Relaxed crystal structures

Ag2ZnGeTeS3 (Cm), relaxed in r2SCAN:
{"group": "Cm", "cell": {"a": 7.946, "b": 7.635, "c": 7.309, "beta": 122.56}, "sites": [["Ag", "4b", 0, 0.2044, 0], ["Zn", "2a", 0.4889, 0, 0.4638], ["Ge", "2a", 0.9736, 0, 0.471], ["Te", "2a", 0.3572, 0, 0.7292], ["S", "2a", 0.8394, 0, 0.6721], ["S", "4b", 0.3746, 0.2614, 0.2526]]}
